Relaxed point defects in Al (Fm-3m)

Each is one defect in a periodic cell, named by the atoms that it adds and removes. Nearby atoms may have rearranged, and its site needn't be the most stable one. Unless it was free, the lattice is the bulk crystal's, which may come from another functional.

One Al vacancy (Al47), relaxed in r2SCAN:
47
Lattice="-3.9927 7.9855 3.9927 7.9855 -3.9927 3.9927 1.9964 7.9855 -5.9891" pbc="T T T"
Al 1.995 6.011 -4.018
Al 1.998 4.005 -2.003
Al 5.99 3.992 -1.994
Al 0.001 5.99 -1.994
Al 3.996 5.987 -1.992
Al 1.993 7.983 -1.999
Al -0.001 9.984 -1.992
Al -0.025 13.998 -1.995
Al 1.973 1.974 -0.001
Al 5.988 1.993 -0.004
Al 0.007 3.987 -0.005
Al 3.984 3.986 -0.003
Al 8.009 3.994 -0.026
Al 1.995 5.993 0.004
Al 5.985 5.992 -0.002
Al -0.005 7.985 0.012
Al 3.994 7.983 0
Al 1.992 9.982 -0.001
Al 5.99 10.002 0.023
Al 0.005 11.978 -0.001
Al 3.993 -1.996 1.996
Al 1.975 -0.001 1.975
Al 5.984 0.001 1.997
Al -0.001 1.976 1.973
Al 3.997 1.996 1.998
Al -1.996 3.993 1.996
Al 1.995 3.995 1.997
Al 5.994 3.993 1.985
Al 0.004 5.987 1.998
Al 3.994 5.986 1.993
Al -2.02 7.985 2.023
Al 2.005 7.992 1.999
Al 5.983 7.991 2.001
Al 0.001 9.985 2
Al 4.016 10.004 1.997
Al 6.014 -2.02 3.991
Al 3.992 0.002 3.995
Al 1.996 1.996 3.993
Al 5.99 1.994 3.989
Al 0 3.991 3.991
Al 3.996 3.995 3.996
Al 1.993 5.991 3.989
Al 5.988 5.988 3.99
Al -0.001 7.987 3.99
Al 3.991 7.973 3.999
Al 2.018 3.994 6.011
Al 3.994 5.967 6.014
